Relaxed surfaces of Mn2In2O7 (Fd-3m)

Miller indices refer to the conventional cell with roughly a = 9.7 Å. A slab's termination, or an adsorbate's site, needn't be the most stable one. Unless it was free, the lattice is the bulk crystal's, which may come from another functional.

A (110) slab with H added as an adsorbate (1 H, 12 In, 12 Mn and 42 O atoms, net moment 37 μB), relaxed in r2SCAN with the first 16 atoms held:
67
Lattice="6.8723 0 0 0 9.7189 0 0 0 24.6484" pbc="T T F"
In 5.149 1.938 6.102
O 3.763 8.537 6.113
O 6.536 8.541 6.111
O 0.195 1.361 6.207
O 3.232 1.359 6.207
Mn 5.151 7.681 6.334
Mn 0.052 0.106 7.533
Mn 3.375 0.105 7.533
O 5.149 3.656 7.492
O 5.153 6.38 7.51
O 1.716 6.067 7.572
O 1.714 9.124 7.586
O 1.714 3.342 7.676
O 5.15 0.678 7.835
In 0.098 4.777 7.912
In 3.33 4.776 7.913
O 0.325 1.257 8.948
O 3.088 1.22 8.99
O 3.707 8.456 8.995
O 6.591 8.481 9.073
In 1.702 7.412 9.185
Mn 1.702 2.423 9.284
In 5.193 2.402 9.354
Mn 5.141 7.288 9.427
O 3.215 3.534 9.715
O 0.245 3.565 9.715
O 3.79 6.028 9.67
O 6.525 6.053 9.687
In 3.354 0.052 10.906
O 5.167 1.141 11.044
O 1.65 1.576 11.024
O 1.736 5.473 10.989
O 5.176 4.074 11.106
Mn 0.021 4.824 11.079
Mn 3.452 4.8 11.068
O 5.044 8.042 11.155
O 1.776 8.387 11.159
In 0.012 9.616 11.174
O 3.201 3.492 12.41
O 0.298 3.565 12.445
O 3.754 6.029 12.456
O 6.6 6.038 12.459
Mn 1.71 2.333 12.772
In 5.203 2.353 12.791
Mn 5.196 7.166 12.837
O 3.038 1.024 12.995
O 0.322 1.173 13.124
In 1.735 7.419 13.11
O 6.589 8.418 13.139
O 3.804 8.168 13.727
O 5.104 0.682 14.247
In 3.417 4.727 14.214
In 0.08 4.728 14.304
O 1.754 3.246 14.481
Mn 3.335 0.092 14.612
O 1.761 5.954 14.584
O 5.234 6.17 14.607
O 1.695 9.063 14.626
Mn 6.863 9.708 14.649
O 5.159 3.502 14.674
H 2.434 2.339 15.354
Mn 4.856 7.743 15.598
O 3.04 1.619 15.787
O 6.467 8.365 15.848
O 0.123 1.248 15.992
In 5.064 1.724 16.109
O 3.986 9.164 16.236

A (110) slab with H added as an adsorbate (1 H, 12 In, 12 Mn and 42 O atoms, net moment 37 μB), relaxed in r2SCAN with the first 16 atoms held:
67
Lattice="6.8723 0 0 0 9.7189 0 0 0 24.6484" pbc="T T F"
In 5.149 1.938 6.102
O 3.763 8.537 6.113
O 6.536 8.541 6.111
O 0.195 1.361 6.207
O 3.232 1.359 6.207
Mn 5.151 7.681 6.334
Mn 0.052 0.106 7.533
Mn 3.375 0.105 7.533
O 5.149 3.656 7.492
O 5.153 6.38 7.51
O 1.716 6.067 7.572
O 1.714 9.124 7.586
O 1.714 3.342 7.676
O 5.15 0.678 7.835
In 0.098 4.777 7.912
In 3.33 4.776 7.913
O 0.325 1.25 8.952
O 3.092 1.228 8.989
O 3.706 8.467 9.011
O 6.601 8.481 9.083
In 1.713 7.392 9.21
Mn 1.698 2.42 9.287
In 5.185 2.404 9.352
Mn 5.143 7.297 9.431
O 3.205 3.539 9.715
O 0.232 3.557 9.701
O 3.783 6.044 9.67
O 6.515 6.053 9.676
In 3.347 0.075 10.916
O 5.173 1.143 11.049
O 1.65 1.564 11.034
O 1.725 5.471 10.952
O 5.158 4.086 11.084
Mn 0.008 4.817 11.06
Mn 3.441 4.815 11.063
O 5.066 8.057 11.169
O 1.785 8.392 11.192
In 0.021 9.619 11.151
O 0.257 3.536 12.393
O 3.188 3.51 12.403
O 6.602 6.041 12.435
O 3.743 6.038 12.464
Mn 1.711 2.369 12.804
In 5.166 2.36 12.787
Mn 5.197 7.153 12.834
O 3.068 1.079 13.035
O 0.325 1.171 13.156
In 1.785 7.485 13.166
O 6.612 8.401 13.217
O 3.842 8.175 13.775
In 3.372 4.69 14.24
In 0.095 4.774 14.247
O 5.137 0.711 14.298
O 1.677 3.305 14.42
Mn 0.028 0.05 14.624
O 5.188 3.559 14.632
O 1.779 6.006 14.615
O 5.252 6.187 14.583
Mn 3.347 0.249 14.726
O 1.714 9.157 14.669
Mn 4.754 7.766 15.479
O 3.176 1.71 15.774
O 6.484 8.321 15.976
O 0.137 1.167 16.086
In 5.149 1.905 16.091
O 3.928 9.082 16.276
H 6.572 8.854 16.779

A (110) slab with H added as an adsorbate (1 H, 12 In, 12 Mn and 42 O atoms, net moment 35 μB), relaxed in r2SCAN with the first 16 atoms held:
67
Lattice="6.8723 0 0 0 9.7189 0 0 0 24.6484" pbc="T T F"
In 5.149 1.938 6.102
O 3.763 8.537 6.113
O 6.536 8.541 6.111
O 0.195 1.361 6.207
O 3.232 1.359 6.207
Mn 5.151 7.681 6.334
Mn 0.052 0.106 7.533
Mn 3.375 0.105 7.533
O 5.149 3.656 7.492
O 5.153 6.38 7.51
O 1.716 6.067 7.572
O 1.714 9.124 7.586
O 1.714 3.342 7.676
O 5.15 0.678 7.835
In 0.098 4.777 7.912
In 3.33 4.776 7.913
O 0.325 1.226 9.004
O 3.097 1.219 9.009
O 3.717 8.457 8.974
O 6.582 8.458 8.972
In 1.709 7.448 9.128
Mn 1.712 2.419 9.308
In 5.158 2.409 9.366
Mn 5.152 7.284 9.366
O 0.247 3.566 9.726
O 3.191 3.559 9.727
O 3.781 6.045 9.663
O 6.528 6.051 9.665
O 1.721 5.53 11.048
In 3.39 9.714 11.027
O 5.149 1.167 11.081
O 1.705 1.582 11.074
O 5.158 4.093 11.095
Mn 0.003 4.847 11.071
Mn 3.439 4.843 11.072
O 5.143 8.059 11.059
O 1.716 8.422 11.066
In 0.031 9.707 11.085
O 0.285 3.582 12.416
O 3.165 3.565 12.41
O 3.767 6.061 12.474
O 6.551 6.066 12.471
Mn 1.713 2.417 12.822
In 5.148 2.376 12.834
Mn 5.165 7.291 12.765
In 1.694 7.426 12.978
O 0.285 1.242 13.138
O 3.131 1.215 13.117
O 6.547 8.486 13.139
O 3.744 8.475 13.153
In 0.103 4.772 14.237
In 3.344 4.783 14.223
Mn 3.385 0.043 14.543
O 5.135 0.737 14.519
O 1.734 3.329 14.485
O 1.71 9.098 14.468
Mn 0.045 0.12 14.623
O 5.156 3.672 14.601
O 1.72 6.062 14.554
O 5.176 6.408 14.622
Mn 5.167 7.683 15.821
O 0.327 1.335 15.867
O 3.129 1.328 15.883
H 2.216 1.69 15.914
O 3.753 8.519 15.99
O 6.551 8.544 16.04
In 5.225 2.093 16.243

A (110) slab with H added as an adsorbate (1 H, 12 In, 12 Mn and 42 O atoms, net moment 35 μB), relaxed in r2SCAN with the first 16 atoms held:
67
Lattice="6.8723 0 0 0 9.7189 0 0 0 24.6484" pbc="T T F"
In 5.149 1.938 6.102
O 3.763 8.537 6.113
O 6.536 8.541 6.111
O 0.195 1.361 6.207
O 3.232 1.359 6.207
Mn 5.151 7.681 6.334
Mn 0.052 0.106 7.533
Mn 3.375 0.105 7.533
O 5.149 3.656 7.492
O 5.153 6.38 7.51
O 1.716 6.067 7.572
O 1.714 9.124 7.586
O 1.714 3.342 7.676
O 5.15 0.678 7.835
In 0.098 4.777 7.912
In 3.33 4.776 7.913
O 0.331 1.225 9.005
O 3.091 1.217 9.01
O 3.715 8.451 8.966
O 6.586 8.453 8.967
In 1.713 7.435 9.147
Mn 1.714 2.426 9.297
In 5.154 2.403 9.363
Mn 5.151 7.284 9.357
O 0.233 3.562 9.73
O 3.204 3.555 9.729
O 3.795 6.039 9.659
O 6.51 6.042 9.662
O 1.718 5.541 10.966
O 5.147 8.074 11.047
O 5.15 1.172 11.073
O 1.705 1.608 11.06
Mn 0.004 4.858 11.076
Mn 3.433 4.853 11.072
O 1.712 8.437 11.07
In 0.014 9.689 11.073
In 3.41 9.689 11.067
O 5.157 4.084 11.152
O 3.112 3.615 12.44
O 0.338 3.634 12.456
O 3.752 6.082 12.455
O 6.55 6.087 12.458
Mn 1.716 2.389 12.743
In 5.151 2.388 12.828
Mn 5.148 7.321 12.758
In 1.705 7.5 13.034
O 0.301 1.245 13.088
O 3.116 1.225 13.071
O 3.74 8.483 13.144
O 6.549 8.491 13.14
In 0.04 4.841 14.234
In 3.388 4.843 14.219
O 5.142 0.771 14.413
O 1.711 6.027 14.536
O 1.706 9.145 14.499
Mn 0.038 0.161 14.615
Mn 3.375 0.15 14.604
O 1.74 3.297 14.565
O 5.151 3.702 14.586
O 5.146 6.453 14.621
H 1.846 2.592 15.257
O 0.261 1.414 15.824
O 3.127 1.425 15.798
Mn 5.143 7.759 15.811
O 3.753 8.614 16.037
O 6.536 8.606 16.037
In 5.135 2.066 16.238

A (110) slab with H added as an adsorbate (1 H, 12 In, 12 Mn and 42 O atoms, net moment 37 μB), relaxed in r2SCAN with the first 16 atoms held:
67
Lattice="6.8723 0 0 0 9.7189 0 0 0 24.6484" pbc="T T F"
In 5.149 1.938 6.102
O 3.763 8.537 6.113
O 6.536 8.541 6.111
O 0.195 1.361 6.207
O 3.232 1.359 6.207
Mn 5.151 7.681 6.334
Mn 0.052 0.106 7.533
Mn 3.375 0.105 7.533
O 5.149 3.656 7.492
O 5.153 6.38 7.51
O 1.716 6.067 7.572
O 1.714 9.124 7.586
O 1.714 3.342 7.676
O 5.15 0.678 7.835
In 0.098 4.777 7.912
In 3.33 4.776 7.913
O 3.107 1.259 8.947
O 0.329 1.231 8.981
O 6.598 8.455 8.994
O 3.714 8.483 9.073
In 1.733 7.418 9.173
Mn 1.723 2.419 9.287
In 5.11 2.418 9.378
Mn 5.163 7.279 9.433
O 0.226 3.547 9.715
O 3.167 3.569 9.719
O 6.513 6.026 9.68
O 3.766 6.053 9.694
In 0.073 0.043 10.872
O 1.775 1.549 11.011
O 1.687 5.494 11.046
O 5.137 1.147 11.064
O 5.118 4.074 11.092
Mn 3.399 4.81 11.085
Mn 6.842 4.795 11.085
O 1.662 8.377 11.15
In 3.418 9.622 11.134
O 5.264 8.018 11.152
O 0.239 3.458 12.375
O 3.087 3.545 12.426
O 3.686 6.021 12.484
O 6.531 6 12.506
Mn 1.705 2.332 12.778
In 5.121 2.293 12.883
Mn 5.077 7.146 12.853
O 0.33 0.981 12.958
In 1.754 7.299 13.024
O 3.145 1.151 13.104
O 3.776 8.424 13.134
O 6.489 8.153 13.763
In 0.024 4.642 14.239
In 3.311 4.637 14.334
Mn 0.093 0.014 14.501
O 5.277 0.791 14.54
O 1.607 3.132 14.455
O 5.113 3.616 14.514
O 1.764 8.988 14.483
Mn 3.41 0.037 14.593
O 1.663 5.901 14.581
O 4.982 6.289 14.637
Mn 5.544 7.738 15.62
O 3.083 1.204 15.857
O 4.024 8.56 16.07
O 6.571 9.153 16.236
In 4.861 0.754 16.824
O 5.552 1.626 18.466
H 4.9 2.221 18.85

A (110) slab with H added as an adsorbate (1 H, 12 In, 12 Mn and 42 O atoms, net moment 35 μB), relaxed in r2SCAN with the first 16 atoms held:
67
Lattice="6.8723 0 0 0 9.7189 0 0 0 24.6484" pbc="T T F"
In 5.149 1.938 6.102
O 3.763 8.537 6.113
O 6.536 8.541 6.111
O 0.195 1.361 6.207
O 3.232 1.359 6.207
Mn 5.151 7.681 6.334
Mn 0.052 0.106 7.533
Mn 3.375 0.105 7.533
O 5.149 3.656 7.492
O 5.153 6.38 7.51
O 1.716 6.067 7.572
O 1.714 9.124 7.586
O 1.714 3.342 7.676
O 5.15 0.678 7.835
In 0.098 4.777 7.912
In 3.33 4.776 7.913
O 0.324 1.227 9.003
O 3.098 1.218 9.009
O 3.717 8.457 8.974
O 6.581 8.458 8.972
In 1.708 7.45 9.127
Mn 1.712 2.417 9.308
In 5.158 2.409 9.367
Mn 5.152 7.283 9.367
O 0.249 3.566 9.725
O 3.19 3.559 9.726
O 3.779 6.045 9.664
O 6.531 6.051 9.665
In 3.389 9.714 11.029
O 5.15 1.166 11.081
O 1.704 1.579 11.073
O 5.158 4.093 11.088
Mn 0.002 4.844 11.071
Mn 3.44 4.841 11.073
O 1.721 5.526 11.057
O 5.144 8.057 11.061
O 1.716 8.42 11.066
In 0.031 9.705 11.085
O 0.279 3.576 12.415
O 3.169 3.559 12.41
O 3.77 6.055 12.475
O 6.551 6.063 12.471
Mn 1.713 2.414 12.825
In 5.148 2.371 12.837
Mn 5.164 7.288 12.767
In 1.694 7.42 12.977
O 0.287 1.237 13.141
O 3.129 1.207 13.117
O 6.548 8.482 13.142
O 3.744 8.47 13.155
In 0.102 4.77 14.235
In 3.342 4.779 14.224
Mn 3.385 0.037 14.545
O 5.134 0.735 14.524
O 1.729 3.329 14.477
O 1.71 9.091 14.473
Mn 0.047 0.114 14.623
O 5.155 3.667 14.608
O 1.718 6.06 14.555
O 5.18 6.401 14.622
Mn 5.169 7.674 15.823
O 0.335 1.33 15.866
O 3.124 1.319 15.88
H 2.184 1.587 15.992
O 3.753 8.505 15.99
O 6.55 8.54 16.043
In 5.226 2.083 16.246

A (110) slab (12 In, 12 Mn and 42 O atoms, net moment 36 μB), relaxed in r2SCAN with the first 16 atoms held:
66
Lattice="6.8723 0 0 0 9.7189 0 0 0 24.6484" pbc="T T F"
In 5.149 1.938 6.102
O 3.763 8.537 6.113
O 6.536 8.541 6.111
O 0.195 1.361 6.207
O 3.232 1.359 6.207
Mn 5.151 7.681 6.334
Mn 0.052 0.106 7.533
Mn 3.375 0.105 7.533
O 5.149 3.656 7.492
O 5.153 6.38 7.51
O 1.716 6.067 7.572
O 1.714 9.124 7.586
O 1.714 3.342 7.676
O 5.15 0.678 7.835
In 0.098 4.777 7.912
In 3.33 4.776 7.913
O 0.325 1.223 9.003
O 3.099 1.22 9.004
O 3.721 8.458 8.975
O 6.582 8.458 8.974
In 1.715 7.453 9.125
Mn 1.714 2.416 9.309
In 5.151 2.401 9.356
Mn 5.151 7.285 9.37
O 0.247 3.563 9.725
O 3.183 3.56 9.727
O 3.77 6.05 9.666
O 6.531 6.05 9.667
O 5.151 1.157 11.071
O 1.713 1.579 11.071
O 5.151 4.09 11.07
Mn 3.434 4.842 11.072
Mn 6.867 4.842 11.072
O 1.715 5.512 11.075
O 5.151 8.059 11.07
O 1.714 8.413 11.069
In 0.04 9.705 11.072
In 3.389 9.706 11.07
O 0.246 3.563 12.417
O 3.185 3.56 12.416
O 6.529 6.05 12.475
O 3.77 6.05 12.476
Mn 1.714 2.416 12.834
In 5.151 2.4 12.787
Mn 5.151 7.286 12.77
In 1.715 7.448 13.01
O 0.326 1.223 13.138
O 3.099 1.221 13.137
O 3.721 8.459 13.162
O 6.582 8.458 13.163
In 0.097 4.777 14.23
In 3.331 4.776 14.23
O 5.15 0.677 14.305
O 1.714 3.342 14.466
Mn 0.053 0.103 14.607
Mn 3.375 0.102 14.607
O 1.715 6.066 14.568
O 5.152 6.381 14.63
O 1.714 9.12 14.552
O 5.149 3.654 14.65
Mn 5.151 7.679 15.81
O 0.195 1.357 15.934
O 3.233 1.355 15.934
In 5.15 1.934 16.04
O 3.763 8.535 16.027
O 6.538 8.537 16.028
